Relaxed point defects in Mg2Ge2As3P (C2)

Each is one defect in a periodic cell, named by the atoms that it adds and removes. Nearby atoms may have rearranged, and its site needn't be the most stable one. Unless it was free, the lattice is the bulk crystal's, which may come from another functional.

One interstitial Fe atom (As18FeGe12Mg12P6, charge +1, atomic moments summing to 2.8 μB), loosely relaxed in r2SCAN:
49
Lattice="-3.4533 8.8984 -5.2076 3.4533 8.8984 5.2076 5.5047 0 -10.4165" pbc="T T T"
As 3.179 7.347 -11.831
As 3.177 13.321 -11.827
Mg 1.216 8.825 -11.014
As 5.486 4.184 -10.439
As 5.515 10.189 -10.395
Mg 3.662 5.985 -9.678
Mg 3.657 11.89 -9.699
Fe 3.64 2.937 -9.317
As 1.685 10.363 -8.984
As 1.629 4.439 -8.92
Ge 6.123 2.877 -8.41
Ge 5.967 8.856 -8.396
Ge 5.991 14.752 -8.432
P 4.123 7.578 -7.782
P 4.12 13.498 -7.792
P 4.19 1.557 -7.714
Ge 2.27 8.859 -7.171
Ge 2.231 14.754 -7.188
Ge 2.177 2.907 -7.111
As 0.41 7.402 -6.634
As 6.675 10.387 -6.572
Mg 4.614 5.923 -5.93
Mg -1.58 8.913 -5.907
Mg 4.628 11.894 -5.909
As 2.745 4.255 -5.184
As 2.784 10.183 -5.202
As 2.697 16.146 -5.249
Mg 0.861 5.95 -4.518
Mg 7.094 8.843 -4.475
Mg 0.925 11.887 -4.515
As 5.087 7.349 -3.8
As -1.012 10.314 -3.78
Ge 3.178 14.86 -3.257
Ge 3.255 2.891 -3.241
Ge 3.232 8.807 -3.249
P 1.418 1.593 -2.635
P 1.37 7.543 -2.608
P 1.367 13.529 -2.634
Ge -0.424 2.885 -2.076
Ge -0.483 14.793 -1.964
Ge -0.465 8.82 -1.94
As 3.813 4.401 -1.417
As 3.786 10.32 -1.436
Mg 1.838 11.895 -0.757
Mg 1.853 5.983 -0.678
As 0.023 16.109 0.018
Mg 4.28 8.912 0.687
As 2.339 13.304 1.373
As 2.317 7.401 1.456

One interstitial Fe atom (As18FeGe12Mg12P6, charge +3, atomic moments summing to 4.2 μB), relaxed in r2SCAN:
49
Lattice="-3.4533 8.8984 -5.2076 3.4533 8.8984 5.2076 5.5047 0 -10.4165" pbc="T T T"
As 3.128 7.378 -11.857
As 3.144 13.23 -11.831
Mg 1.18 8.905 -11.113
As 5.448 4.228 -10.407
As 5.483 10.135 -10.406
Mg 3.675 6.009 -9.742
Mg 3.648 11.864 -9.675
As 1.637 10.369 -9.004
Ge 5.961 2.887 -8.455
Ge 5.976 8.789 -8.443
Ge 5.978 14.763 -8.439
P 4.131 1.587 -7.826
P 4.101 7.56 -7.76
P 4.117 13.503 -7.803
Ge 2.24 8.864 -7.238
Ge 2.251 14.752 -7.168
Ge 2.385 2.908 -7.109
As 0.397 7.423 -6.553
As 6.624 10.275 -6.641
Mg -1.648 8.912 -5.95
Mg 4.721 11.879 -5.998
Mg 4.67 5.943 -5.899
As 2.783 4.274 -5.176
As 2.701 16.163 -5.238
As 2.764 10.224 -5.121
Mg 0.649 11.863 -4.606
Mg 0.878 5.926 -4.483
Mg 7.126 8.868 -4.524
As 5.146 7.367 -3.772
As -1.179 10.287 -3.793
As 5.097 13.317 -3.761
As -1.104 4.428 -3.748
Fe 3.173 11.906 -3.279
Ge 3.218 2.892 -3.232
Ge 3.235 8.741 -3.221
Ge 3.247 14.923 -3.233
P 1.475 13.443 -2.657
P 1.347 1.643 -2.616
P 1.34 7.558 -2.604
Ge -0.514 2.893 -1.969
Ge -0.516 8.831 -1.977
Ge -0.56 14.712 -1.98
As 3.811 4.431 -1.464
As 3.838 10.386 -1.457
Mg 1.802 5.91 -0.738
Mg 1.785 11.875 -0.57
As 0.025 16.04 -0.044
Mg 4.246 8.905 0.771
As 2.315 7.304 1.391
